Relaxed structures: F-43m InP(111)A on Pnma PbBr2(001)

8 cells of InP(111)A on 3 of PbBr2(001), with [10-1] along [100]; the film is strained by −1.5% and −3.8% in the plane and +1.8% along its normal. The learned potential PET-MAD placed the film on the substrate, for up to three pairs of terminations. DFT then relaxed up to 6 Å on each side of the interface, with the rest of the substrate held and the rest of the film rigid, and the same atoms of each slab alone.

The interface (48 Br, 56 In, 56 P and 24 Pb atoms), relaxed in r2SCAN+rVV10:
184
Lattice="0 8.0107 0 -14.1952 0 0 0 0 56" pbc="T T F"
Br -10.642 7.851 6.645
Br -5.91 7.851 6.645
Br -1.178 7.851 6.645
Br -13.014 2.741 7.29
Br -8.283 2.741 7.29
Br -3.551 2.741 7.29
Pb -13.008 6.066 7.581
Pb -8.276 6.066 7.581
Pb -3.544 6.066 7.581
Pb -10.652 1.814 8.894
Pb -5.92 1.814 8.894
Pb -1.188 1.814 8.894
Br -10.64 4.969 9.064
Br -5.909 4.969 9.064
Br -1.177 4.969 9.064
Br -13.012 7.788 9.847
Br -8.281 7.788 9.847
Br -3.549 7.788 9.847
Br -13.012 3.863 11.536
Br -8.28 3.863 11.536
Br -3.549 3.863 11.536
Pb -10.646 5.88 12.219
Pb -5.915 5.88 12.219
Pb -1.183 5.88 12.219
Br -10.646 1.139 12.34
Br -5.915 1.139 12.34
Br -1.183 1.139 12.34
Br -13.012 6.871 13.84
Br -8.28 6.871 13.84
Br -3.549 6.871 13.84
Pb -13.012 2.13 13.961
Pb -8.28 2.13 13.961
Pb -3.549 2.13 13.961
Br -10.646 4.148 14.644
Br -5.915 4.148 14.644
Br -1.183 4.148 14.644
Br -10.646 0.142 16.323
Br -5.915 0.142 16.323
Br -1.183 0.142 16.323
Pb -13.012 6.136 17.006
Pb -8.28 6.136 17.006
Pb -3.549 6.136 17.006
Br -13.012 2.866 17.128
Br -8.28 2.866 17.128
Br -3.549 2.866 17.128
Br -10.646 5.145 18.627
Br -5.915 5.145 18.627
Br -1.183 5.145 18.627
Pb -10.646 1.875 18.748
Pb -5.915 1.875 18.748
Pb -1.183 1.875 18.748
Br -13.081 7.863 19.385
Br -8.22 7.867 19.399
Br -3.543 7.854 19.372
Br -13.055 3.721 21.008
Br -8.262 3.707 20.952
Br -3.537 4.084 21.269
Br -10.687 0.846 21.72
Pb -5.863 5.926 21.74
Pb -1.207 5.842 21.788
Br -5.683 0.977 21.93
Br -1.365 0.947 21.963
Pb -10.662 5.748 21.96
Pb -8.189 1.837 23.143
Pb -13.122 1.802 23.188
Br -8.342 6.735 23.529
Br -12.917 6.721 23.659
Br -3.574 6.666 23.947
Br -10.576 3.614 24.12
Br -6.245 3.913 24.145
Br -0.905 3.947 24.182
Pb -3.577 2.269 25.588
In -3.669 6.337 26.626
In -14.154 4.221 26.811
In -7.025 4.399 26.768
In -10.891 2.488 26.914
In -7.254 0.079 26.961
In -14.008 0.306 26.965
P -11.571 0.07 27.124
P -8.362 2.306 27.249
P -8.728 6.158 27.19
P -4.81 0.445 27.268
P -1.369 2.213 27.305
P -4.605 4.141 27.33
P -11.778 4.773 27.272
P -1.253 6.314 27.326
In -11.826 0.303 29.72
In -8.377 6.23 29.746
In -4.825 0.306 29.844
In -11.957 4.343 29.783
In -1.244 2.249 29.868
In -8.37 2.295 29.851
In -4.737 4.287 29.873
In -1.234 6.308 29.889
P -9.517 0.248 30.739
P -13.071 2.278 30.724
P -6.022 6.281 30.716
P -2.49 0.275 30.765
P -6.015 2.314 30.752
P -9.605 4.282 30.751
P -2.404 4.28 30.771
P -13.079 6.368 30.759
In -9.566 0.289 33.289
In -2.469 0.289 33.289
In -13.115 2.292 33.289
In -6.018 2.292 33.289
In -9.566 4.295 33.289
In -2.469 4.295 33.289
In -13.115 6.297 33.289
In -6.018 6.297 33.289
P -7.22 0.289 34.206
P -0.123 0.289 34.206
P -10.769 2.292 34.206
P -3.671 2.292 34.206
P -7.22 4.295 34.206
P -0.123 4.295 34.206
P -10.769 6.297 34.206
P -3.671 6.297 34.206
In -7.201 0.289 36.747
In -0.103 0.289 36.747
In -10.749 2.292 36.747
In -3.652 2.292 36.747
In -7.201 4.295 36.747
In -0.103 4.295 36.747
In -10.749 6.297 36.747
In -3.652 6.297 36.747
P -11.952 0.289 37.663
P -4.854 0.289 37.663
P -8.403 2.292 37.663
P -1.306 2.292 37.663
P -11.952 4.295 37.663
P -4.854 4.295 37.663
P -8.403 6.297 37.663
P -1.306 6.297 37.663
In -11.932 0.289 40.204
In -4.835 0.289 40.204
In -8.383 2.292 40.204
In -1.286 2.292 40.204
In -11.932 4.295 40.204
In -4.835 4.295 40.204
In -8.383 6.297 40.204
In -1.286 6.297 40.204
P -9.586 0.289 41.121
P -2.489 0.289 41.121
P -13.135 2.292 41.121
P -6.037 2.292 41.121
P -9.586 4.295 41.121
P -2.489 4.295 41.121
P -13.135 6.297 41.121
P -6.037 6.297 41.121
In -9.566 0.289 43.662
In -2.469 0.289 43.662
In -13.115 2.292 43.662
In -6.018 2.292 43.662
In -9.566 4.295 43.662
In -2.469 4.295 43.662
In -13.115 6.297 43.662
In -6.018 6.297 43.662
P -0.124 0.289 44.511
P -10.775 2.289 44.509
P -3.677 2.295 44.511
P -7.222 4.294 44.511
P -10.774 6.3 44.511
P -3.677 6.294 44.509
P -7.219 0.289 44.721
P -0.122 4.295 44.721
In -14.186 0.291 47.035
In -10.877 2.152 47.027
In -3.774 2.431 47.029
In -7.088 4.297 47.035
In -3.779 6.158 47.027
In -10.871 6.437 47.029
In -7.223 0.293 47.416
In -0.125 4.298 47.416
P -4.765 0.288 48.037
P -1.402 2.205 48.008
P -8.505 2.384 47.998
P -11.862 4.294 48.037
P -8.499 6.21 48.008
P -1.408 6.389 47.998
P -11.998 0.288 48.237
P -4.901 4.293 48.237
In -2.516 0.288 49.358
In -9.614 4.294 49.358

The strained slab of F-43m InP(111)A alone (56 In and 56 P atoms), relaxed in r2SCAN+rVV10:
112
Lattice="0 8.0107 0 -14.1952 0 0 0 0 35.84" pbc="T T F"
In -7.031 0.138 6.806
In -14.126 0.438 6.806
In -10.884 2.294 6.802
In -14.128 4.144 6.806
In -7.029 4.444 6.806
In -3.787 6.299 6.802
P -4.607 0.634 6.913
P -1.56 2.29 6.903
P -4.604 3.953 6.911
P -11.704 4.639 6.913
P -8.657 6.296 6.903
P -11.702 7.958 6.911
P -8.346 2.292 6.994
P -1.248 6.297 6.994
In -11.884 0.27 9.488
In -4.788 0.31 9.489
In -1.267 2.292 9.484
In -11.886 4.315 9.489
In -4.787 4.276 9.488
In -8.365 6.297 9.484
In -8.35 2.292 9.587
In -1.253 6.298 9.587
P -13.098 2.292 10.425
P -6 6.298 10.425
P -9.556 0.277 10.459
P -2.459 0.302 10.459
P -5.994 2.293 10.461
P -9.557 4.308 10.459
P -2.459 4.282 10.459
P -13.092 6.299 10.461
In -9.569 0.291 12.99
In -2.471 0.291 12.99
In -13.117 2.294 12.99
In -6.02 2.294 12.99
In -9.569 4.297 12.99
In -2.471 4.297 12.99
In -13.117 6.3 12.99
In -6.02 6.3 12.99
P -7.222 0.292 13.906
P -0.125 0.292 13.906
P -10.771 2.294 13.906
P -3.673 2.294 13.906
P -7.222 4.297 13.906
P -0.125 4.297 13.906
P -10.771 6.3 13.906
P -3.673 6.3 13.906
In -7.203 0.291 16.448
In -0.105 0.291 16.448
In -10.751 2.294 16.448
In -3.654 2.294 16.448
In -7.203 4.297 16.448
In -0.105 4.297 16.448
In -10.751 6.3 16.448
In -3.654 6.3 16.448
P -11.954 0.292 17.364
P -4.856 0.292 17.364
P -8.405 2.294 17.364
P -1.308 2.294 17.364
P -11.954 4.297 17.364
P -4.856 4.297 17.364
P -8.405 6.3 17.364
P -1.308 6.3 17.364
In -11.934 0.291 19.905
In -4.837 0.291 19.905
In -8.386 2.294 19.905
In -1.288 2.294 19.905
In -11.934 4.297 19.905
In -4.837 4.297 19.905
In -8.386 6.3 19.905
In -1.288 6.3 19.905
P -9.588 0.292 20.822
P -2.49 0.292 20.822
P -13.137 2.294 20.822
P -6.039 2.294 20.822
P -9.588 4.297 20.822
P -2.49 4.297 20.822
P -13.137 6.3 20.822
P -6.039 6.3 20.822
In -9.569 0.291 23.363
In -2.471 0.291 23.363
In -13.117 2.294 23.363
In -6.02 2.294 23.363
In -9.569 4.297 23.363
In -2.471 4.297 23.363
In -13.117 6.3 23.363
In -6.02 6.3 23.363
P -0.126 0.291 24.212
P -10.777 2.291 24.21
P -3.679 2.297 24.211
P -7.223 4.297 24.212
P -10.777 6.302 24.211
P -3.679 6.296 24.21
P -7.221 0.292 24.422
P -0.124 4.297 24.422
In -14.188 0.294 26.736
In -10.879 2.155 26.728
In -3.776 2.434 26.73
In -7.091 4.299 26.736
In -3.781 6.16 26.728
In -10.873 6.439 26.73
In -7.225 0.295 27.117
In -0.127 4.301 27.117
P -4.766 0.291 27.737
P -1.404 2.207 27.709
P -8.507 2.386 27.699
P -11.864 4.296 27.737
P -8.502 6.212 27.709
P -1.409 6.392 27.699
P -12.001 0.29 27.938
P -4.903 4.295 27.938
In -2.518 0.291 29.059
In -9.616 4.296 29.059

The interface (48 Br, 56 In, 56 P and 24 Pb atoms), relaxed in r2SCAN+rVV10:
184
Lattice="0 8.0107 0 -14.1952 0 0 0 0 57.6" pbc="T T F"
Br -10.642 7.851 7.265
Br -5.91 7.851 7.265
Br -1.178 7.851 7.265
Br -13.014 2.741 7.91
Br -8.283 2.741 7.91
Br -3.551 2.741 7.91
Pb -13.008 6.066 8.202
Pb -8.276 6.066 8.202
Pb -3.544 6.066 8.202
Pb -10.652 1.814 9.514
Pb -5.92 1.814 9.514
Pb -1.188 1.814 9.514
Br -10.64 4.969 9.685
Br -5.909 4.969 9.685
Br -1.177 4.969 9.685
Br -13.012 7.788 10.467
Br -8.281 7.788 10.467
Br -3.549 7.788 10.467
Br -13.012 3.863 12.157
Br -8.28 3.863 12.157
Br -3.549 3.863 12.157
Pb -10.646 5.88 12.839
Pb -5.915 5.88 12.839
Pb -1.183 5.88 12.839
Br -10.646 1.139 12.961
Br -5.915 1.139 12.961
Br -1.183 1.139 12.961
Br -13.012 6.871 14.46
Br -8.28 6.871 14.46
Br -3.549 6.871 14.46
Pb -13.012 2.13 14.582
Pb -8.28 2.13 14.582
Pb -3.549 2.13 14.582
Br -10.646 4.148 15.264
Br -5.915 4.148 15.264
Br -1.183 4.148 15.264
Br -10.646 0.142 16.944
Br -5.915 0.142 16.944
Br -1.183 0.142 16.944
Pb -13.012 6.136 17.626
Pb -8.28 6.136 17.626
Pb -3.549 6.136 17.626
Br -13.012 2.866 17.748
Br -8.28 2.866 17.748
Br -3.549 2.866 17.748
Br -10.646 5.145 19.247
Br -5.915 5.145 19.247
Br -1.183 5.145 19.247
Pb -10.646 1.875 19.369
Pb -5.915 1.875 19.369
Pb -1.183 1.875 19.369
Br -3.579 7.961 19.984
Br -8.377 7.928 20.069
Br -12.939 7.96 20.162
Br -12.925 4.56 21.991
Pb -10.249 6.521 22.034
Br -6.005 1.78 22.402
Br -10.526 1.427 22.772
Br -1.81 1.591 22.756
Br -7.735 5.576 22.987
Br -2.319 5.644 22.974
Pb -5.185 7.311 23.929
Pb -13.24 2.438 23.951
Pb -14.113 6.627 23.966
Pb -3.952 3.099 24.207
Br -10.76 5.147 24.963
Pb -7.978 2.345 25.166
P -12.896 4.674 25.674
P -5.443 1.316 25.757
Br -5.601 5.117 26.026
Br -1.973 7.422 26.044
Br -8.653 7.614 26.024
Br -12.264 0.556 26.131
Br -1.572 3.353 26.092
In -8.822 3.087 27.976
In -5.371 1.093 28.246
In -12.453 4.99 28.224
In -8.966 7.144 28.605
In -1.777 7.112 28.613
In -12.408 0.992 28.716
In -1.808 3.029 28.692
In -5.447 5.032 28.704
P -10.104 4.995 29.198
P -3.101 1.048 29.402
P -10.035 1.239 29.397
P -6.635 2.98 29.383
P -13.623 3.064 29.391
P -3.03 5.088 29.38
P -13.617 6.936 29.387
P -6.561 7.149 29.369
In -10.133 5.056 31.81
In -10.118 1.066 31.915
In -3.036 1.061 31.94
In -13.661 3.067 31.936
In -6.579 3.053 31.9
In -3.029 5.065 31.933
In -13.665 7.053 31.934
In -6.577 7.076 31.909
P -7.779 1.058 32.829
P -0.682 1.058 32.829
P -11.328 3.061 32.829
P -4.231 3.061 32.829
P -7.779 5.064 32.829
P -0.682 5.064 32.829
P -11.328 7.066 32.829
P -4.231 7.066 32.829
In -7.76 1.058 35.37
In -0.662 1.058 35.37
In -11.309 3.061 35.37
In -4.211 3.061 35.37
In -7.76 5.064 35.37
In -0.662 5.064 35.37
In -11.309 7.066 35.37
In -4.211 7.066 35.37
P -12.511 1.058 36.286
P -5.413 1.058 36.286
P -8.962 3.061 36.286
P -1.865 3.061 36.286
P -12.511 5.064 36.286
P -5.413 5.064 36.286
P -8.962 7.066 36.286
P -1.865 7.066 36.286
In -12.492 1.058 38.828
In -5.394 1.058 38.828
In -8.943 3.061 38.828
In -1.845 3.061 38.828
In -12.492 5.064 38.828
In -5.394 5.064 38.828
In -8.943 7.066 38.828
In -1.845 7.066 38.828
P -10.145 1.058 39.744
P -3.048 1.058 39.744
P -13.694 3.061 39.744
P -6.596 3.061 39.744
P -10.145 5.064 39.744
P -3.048 5.064 39.744
P -13.694 7.066 39.744
P -6.596 7.066 39.744
In -10.126 1.058 42.285
In -3.028 1.058 42.285
In -13.675 3.061 42.285
In -6.577 3.061 42.285
In -10.126 5.064 42.285
In -3.028 5.064 42.285
In -13.675 7.066 42.285
In -6.577 7.066 42.285
P -7.779 1.058 43.202
P -0.682 1.058 43.202
P -11.328 3.061 43.202
P -4.231 3.061 43.202
P -7.779 5.064 43.202
P -0.682 5.064 43.202
P -11.328 7.066 43.202
P -4.231 7.066 43.202
In -7.799 1.077 45.748
In -0.701 1.053 45.749
In -11.329 3.068 45.747
In -4.244 3.067 45.745
In -7.799 5.059 45.749
In -0.701 5.082 45.748
In -11.341 7.072 45.745
In -4.231 7.073 45.747
P -8.998 3.067 46.64
P -1.901 7.072 46.64
P -5.459 1.046 46.669
P -12.556 1.082 46.671
P -1.88 3.068 46.67
P -12.556 5.052 46.669
P -5.458 5.088 46.671
P -8.977 7.073 46.67
In -12.369 0.737 49.192
In -5.275 1.385 49.191
In -9.014 3.07 49.188
In -2.323 3.068 49.179
In -5.272 4.742 49.192
In -12.372 5.391 49.191
In -9.421 7.073 49.179
In -1.917 7.075 49.188
P -3.092 1.005 50.338
P -10.188 1.125 50.336
P -6.729 3.066 50.327
P -10.189 5.011 50.338
P -3.091 5.131 50.336
P -13.827 7.072 50.327

The strained slab of F-43m InP(111)A alone (56 In and 56 P atoms), relaxed in r2SCAN+rVV10:
112
Lattice="0 8.0107 0 -14.1952 0 0 0 0 38.4" pbc="T T F"
P -7.737 1.058 7.293
P -0.639 5.064 7.29
In -5.612 1.058 8.917
In -8.803 2.869 8.922
In -1.705 3.253 8.919
In -12.711 5.063 8.916
In -1.705 6.873 8.921
In -8.803 7.257 8.921
P -3.025 1.058 9.562
P -10.125 5.064 9.562
In -12.462 1.058 9.895
In -5.364 5.064 9.895
P -10.057 1.057 10.204
P -6.603 3.006 10.214
P -13.702 3.115 10.215
P -2.959 5.063 10.204
P -13.701 7.012 10.214
P -6.604 7.12 10.215
In -3.038 1.057 12.402
In -10.135 5.062 12.402
In -10.13 1.056 12.713
In -13.677 3.057 12.719
In -6.579 3.062 12.718
In -3.033 5.062 12.713
In -13.677 7.067 12.718
In -6.579 7.062 12.719
P -7.785 1.057 13.561
P -0.688 1.057 13.561
P -11.334 3.059 13.561
P -4.237 3.059 13.561
P -7.785 5.062 13.561
P -0.688 5.062 13.561
P -11.334 7.065 13.561
P -4.237 7.065 13.561
In -7.766 1.056 16.102
In -0.668 1.056 16.102
In -11.315 3.059 16.102
In -4.217 3.059 16.102
In -7.766 5.062 16.102
In -0.668 5.062 16.102
In -11.315 7.064 16.102
In -4.217 7.064 16.102
P -12.517 1.057 17.018
P -5.42 1.057 17.018
P -8.968 3.059 17.018
P -1.871 3.059 17.018
P -12.517 5.062 17.018
P -5.42 5.062 17.018
P -8.968 7.065 17.018
P -1.871 7.065 17.018
In -12.498 1.056 19.559
In -5.4 1.056 19.559
In -8.949 3.059 19.559
In -1.851 3.059 19.559
In -12.498 5.062 19.559
In -5.4 5.062 19.559
In -8.949 7.064 19.559
In -1.851 7.064 19.559
P -10.151 1.057 20.476
P -3.054 1.057 20.476
P -13.7 3.059 20.476
P -6.603 3.059 20.476
P -10.151 5.062 20.476
P -3.054 5.062 20.476
P -13.7 7.065 20.476
P -6.603 7.065 20.476
In -10.132 1.056 23.017
In -3.034 1.056 23.017
In -13.681 3.059 23.017
In -6.583 3.059 23.017
In -10.132 5.062 23.017
In -3.034 5.062 23.017
In -13.681 7.064 23.017
In -6.583 7.064 23.017
P -7.785 1.057 23.934
P -0.688 1.057 23.934
P -11.334 3.059 23.934
P -4.237 3.059 23.934
P -7.785 5.062 23.934
P -0.688 5.062 23.934
P -11.334 7.065 23.934
P -4.237 7.065 23.934
In -7.805 1.075 26.479
In -0.707 1.052 26.481
In -11.335 3.066 26.479
In -4.25 3.065 26.477
In -7.805 5.057 26.481
In -0.707 5.08 26.479
In -11.347 7.071 26.477
In -4.237 7.071 26.479
P -5.465 1.044 27.401
P -12.562 1.08 27.403
P -9.004 3.065 27.372
P -1.886 3.066 27.402
P -12.562 5.05 27.401
P -5.464 5.086 27.403
P -8.983 7.072 27.402
P -1.907 7.07 27.372
In -12.375 0.735 29.924
In -5.281 1.383 29.922
In -9.02 3.068 29.92
In -2.329 3.066 29.91
In -5.278 4.741 29.924
In -12.378 5.389 29.922
In -9.427 7.071 29.91
In -1.923 7.073 29.92
P -3.098 1.003 31.07
P -10.194 1.124 31.068
P -6.735 3.064 31.059
P -10.195 5.009 31.07
P -3.097 5.129 31.068
P -13.832 7.07 31.059
